Relaxed structures: R-3m B13C2(0001) on P63/mmc La(0001)

4 cells of B13C2(0001) on 9 of La(0001), with [2-1-10] along [11-20]; the film is strained by −0.3% and −0.3% in the plane and +0.3% along its normal. The learned potential PET-MAD placed the film on the substrate, for up to three pairs of terminations. DFT then relaxed up to 6 Å on each side of the interface, with the rest of the substrate held and the rest of the film rigid, and the same atoms of each slab alone.

The strained slab of R-3m B13C2(0001) alone (156 B and 24 C atoms), relaxed in r2SCAN+rVV10:
180
Lattice="11.2508 0 0 -5.6254 9.7435 0 0 0 24" pbc="T T F"
B 3.575 1.134 6.433
B 9.2 1.134 6.433
B 0.762 6.006 6.432
B 6.388 6.006 6.434
B 2.054 1.198 6.633
B 7.68 1.198 6.633
B -0.758 6.07 6.632
B 4.867 6.07 6.633
B 0.127 4.565 6.793
B 5.752 4.566 6.795
B -2.685 9.437 6.795
B 2.94 9.437 6.795
B 3.124 2.541 7.189
B 8.749 2.54 7.189
B 0.311 7.412 7.188
B 5.935 7.411 7.191
B 0.805 1.522 7.599
B 4.717 1.52 7.623
B 6.43 1.521 7.599
B 10.343 1.52 7.623
B 0.008 3.126 7.636
B 5.633 3.126 7.637
B -2.008 6.392 7.599
B 1.904 6.392 7.623
B 3.616 6.393 7.599
B 7.531 6.393 7.622
B -2.803 7.998 7.637
B 2.819 7.998 7.637
C 2.798 3.568 8.246
C 8.423 3.567 8.246
C -0.015 8.44 8.244
C 5.61 8.439 8.248
B -0.018 0.276 8.606
B 5.606 0.276 8.606
B -2.833 5.148 8.606
B 2.794 5.148 8.606
B 1.433 2.833 8.708
B 7.059 2.832 8.709
B -1.378 7.703 8.709
B 4.244 7.705 8.708
B -1.465 2.836 8.751
B 4.16 2.836 8.752
B -4.276 7.709 8.751
B 1.346 7.707 8.752
B 4.189 1.134 9.326
B 7.022 1.15 9.286
B 9.816 1.133 9.326
B 1.397 1.151 9.286
B -0.019 3.671 9.332
B 5.607 3.671 9.332
B -1.417 6.02 9.286
B 1.378 6.005 9.326
B 4.21 6.023 9.286
B 7.001 6.007 9.325
B -2.829 8.543 9.332
B 2.793 8.543 9.332
C 2.785 0.385 9.579
C 8.411 0.386 9.579
C -0.027 5.258 9.579
C 5.598 5.257 9.579
B -0.009 0.902 10.353
B 5.616 0.902 10.353
B -0.916 2.473 10.406
B 0.882 2.499 10.378
B 4.71 2.472 10.406
B 6.507 2.499 10.379
B -2.823 5.774 10.353
B 2.805 5.774 10.353
B -3.728 7.345 10.405
B 1.897 7.344 10.406
B -1.93 7.37 10.379
B 3.694 7.371 10.378
B 2.79 0.351 11.029
B 8.416 0.351 11.029
B -0.022 5.223 11.029
B 5.603 5.223 11.029
B 1.881 3.086 11.678
B 3.693 3.065 11.677
B 7.506 3.086 11.678
B 9.318 3.065 11.677
B 2.8 4.648 11.673
B 8.426 4.648 11.673
B 0.88 7.937 11.677
B 6.505 7.937 11.677
B -0.932 7.958 11.678
B 4.693 7.958 11.678
B -0.012 9.52 11.673
B 5.613 9.52 11.673
C 2.791 0.352 12.467
C 8.416 0.352 12.467
C -0.022 5.224 12.467
C 5.604 5.224 12.467
B 2.796 1.932 12.743
B 8.421 1.932 12.743
B -1.392 4.44 12.745
B 1.343 4.429 12.744
B 4.233 4.44 12.745
B 6.969 4.429 12.744
B -0.017 6.804 12.743
B 5.608 6.804 12.743
B -4.205 9.312 12.745
B -1.47 9.3 12.744
B 1.421 9.312 12.745
B 4.156 9.3 12.744
B 1.348 2.761 13.349
B 6.974 2.761 13.349
B -1.465 7.632 13.349
B 4.161 7.632 13.349
B -0.028 0.397 13.351
B 5.597 0.397 13.351
B -1.386 2.771 13.35
B 4.24 2.771 13.35
B -2.841 5.269 13.351
B 2.784 5.269 13.351
B -4.198 7.643 13.35
B 1.427 7.643 13.35
C -0.023 1.976 13.73
C 5.602 1.976 13.73
C -2.836 6.848 13.73
C 2.79 6.848 13.73
B 2.792 2.581 14.392
B 8.417 2.581 14.392
B -1.951 4.116 14.395
B 1.907 4.108 14.392
B 3.674 4.116 14.395
B 7.533 4.108 14.392
B -0.021 7.452 14.392
B 5.605 7.452 14.392
B -4.764 8.987 14.395
B -0.905 8.98 14.392
B 0.861 8.987 14.395
B 4.72 8.98 14.392
B -0.037 1.976 15.196
B 5.588 1.976 15.196
B -2.85 6.848 15.196
B 2.776 6.848 15.196
B 2.798 1.367 15.625
B 8.424 1.367 15.625
B -0.894 4.714 15.628
B 0.863 4.715 15.627
B 4.731 4.714 15.628
B 6.489 4.715 15.627
B -0.015 6.239 15.625
B 5.611 6.239 15.625
B -3.707 9.586 15.628
B -1.949 9.587 15.627
B 1.918 9.586 15.628
B 3.676 9.587 15.627
B 1.368 1.178 16.682
B 4.231 1.181 16.678
B 6.993 1.178 16.682
B 9.857 1.181 16.678
C -0.01 1.976 16.669
C 5.615 1.976 16.669
B -0.014 3.574 16.684
B 5.611 3.574 16.684
B -1.445 6.05 16.682
B 4.18 6.05 16.682
B 1.419 6.053 16.678
B 7.044 6.053 16.678
C -2.823 6.848 16.669
C 2.802 6.848 16.669
B -2.827 8.446 16.684
B 2.798 8.446 16.684
B 2.799 2.123 17.142
B 8.425 2.123 17.142
B 1.515 4.343 17.146
B 7.14 4.343 17.146
B -0.013 6.995 17.142
B 5.612 6.995 17.142
B -1.298 9.215 17.146
B 4.327 9.215 17.146
B -1.541 4.34 17.153
B 4.084 4.34 17.153
B -4.354 9.212 17.153
B 1.272 9.212 17.153
C 2.798 3.602 17.469
C 8.423 3.602 17.469
C -0.015 8.474 17.469
C 5.611 8.474 17.469
